Relaxed structures from a DFT study of the aqueous cleavage of the Ge-Ge bond of GeH2(GeH3)-GeH3 (a cluster model of germanium) by NH3; 3 further explicit waters

They can include metastable forms and fragments. Learned potentials proposed many of the starting structures.

The reactants' complex (3 Ge, 17 H, 1 N and 3 O atoms, singlet), relaxed in B3LYP-D4 in a continuum of water:
24
pbc="F F F"
Ge -1.649 -2.048 -0.188
Ge 0.111 -1.077 -1.563
Ge -0.665 0.916 -2.729
N 1.728 2.112 0.166
O -0.382 -0.417 2.99
O -0.743 1.59 1.201
O 1.941 -1.597 2.068
H -2.445 -0.948 0.542
H -2.635 -2.834 -1.079
H -1.078 -3.016 0.869
H 0.58 -2.125 -2.599
H 1.342 -0.724 -0.7
H -1.473 1.824 -1.779
H 0.518 1.737 -3.286
H -1.58 0.525 -3.908
H 1.694 2.223 -0.85
H 2.184 2.948 0.539
H 2.353 1.324 0.352
H -0.551 0.311 2.334
H -1.111 -1.042 2.859
H 0.163 1.794 0.801
H -1.271 1.255 0.459
H 1.865 -1.541 1.103
H 1.104 -1.188 2.397

The products' complex (3 Ge, 17 H, 1 N and 3 O atoms, singlet), relaxed in B3LYP-D4 in a continuum of water:
24
pbc="F F F"
Ge -1.48 0.479 -0.906
Ge -0.424 -0.74 0.912
Ge 2.591 -0.3 -1.934
N -0.661 -2.709 -0.458
O -2.49 2.291 2.235
O 1.623 2.508 0.959
O -0.21 0.836 2.056
H -0.982 1.936 -0.954
H -3.009 0.5 -0.688
H -1.196 -0.193 -2.263
H -1.29 -1.555 1.887
H 1.061 -1.126 0.846
H 3.486 -0.028 -3.158
H 3.472 -0.482 -0.687
H 1.641 0.891 -1.726
H -1.624 -2.897 -0.748
H -0.337 -3.532 0.056
H -0.096 -2.643 -1.308
H 0.952 1.899 1.367
H -3.028 1.998 1.486
H 1.767 -1.575 -2.178
H 1.805 2.114 0.093
H 0.086 0.581 2.943
H -1.658 1.75 2.17

An intermediate (3 Ge, 17 H, 1 N and 3 O atoms, singlet), relaxed in B3LYP-D4 in a continuum of water:
24
pbc="F F F"
Ge -1.055 -1.318 1.461
Ge 0.712 0.261 2.015
Ge 2.003 -2.449 -1.195
N 0.559 1.766 0.756
O -1.94 0.619 -1.71
O -2.234 2.33 0.418
O 0.819 0.619 -1.849
H -2.413 -0.651 1.737
H -0.958 -1.734 -0.013
H -0.885 -2.546 2.371
H 2.155 -0.206 1.795
H 0.55 0.962 3.372
H 3.385 -3.194 -1.523
H 2.009 -2.843 0.357
H 1.085 -3.688 -1.632
H 1.191 2.534 1.005
H 0.783 1.452 -0.212
H -0.417 2.131 0.731
H -2.185 -0.272 -1.418
H -0.958 0.584 -1.812
H -2.213 1.735 -0.373
H -2.481 3.201 0.073
H 1.233 -0.288 -1.722
H 1.255 0.994 -2.63

An intermediate (3 Ge, 17 H, 1 N and 3 O atoms, singlet), relaxed in B3LYP-D4 in a continuum of water:
24
pbc="F F F"
Ge -1.716 -1.007 -0.585
Ge 0.687 -1.365 -0.596
Ge -0.589 1.004 2.776
N 0.948 -2.215 1.25
O 0.83 2.686 0.173
O 0.59 -0.308 -2.883
O -0.135 2.245 -2.345
H -2.318 -1.759 -1.787
H -2.313 -1.565 0.72
H -2.028 0.49 -0.707
H 1.653 -0.2 -0.387
H 1.249 -2.536 -1.408
H -2.144 0.654 2.928
H -0.107 -0.463 3.225
H -0.453 1.608 4.255
H 0.612 -1.584 1.996
H 1.936 -2.419 1.439
H 0.432 -3.096 1.34
H 1.757 2.401 0.203
H 0.393 2.171 0.909
H -0.101 -0.703 -3.436
H 0.31 0.636 -2.748
H 0.207 2.414 -1.429
H 0.3 2.907 -2.903

A reactant or product on its own (2 Ge, 7 H and 1 N atoms, singlet), relaxed in B3LYP-D4 in a continuum of water:
10
pbc="F F F"
N -1.343 -0.615 1.403
Ge -0.21 0.692 0.677
Ge 0.99 -0.04 -1.322
H -2.054 -0.909 0.73
H -0.823 -1.455 1.668
H -1.112 1.904 0.361
H 0.778 1.064 1.804
H -0.002 -0.438 -2.436
H 1.866 -1.273 -1.009
H 1.91 1.069 -1.877
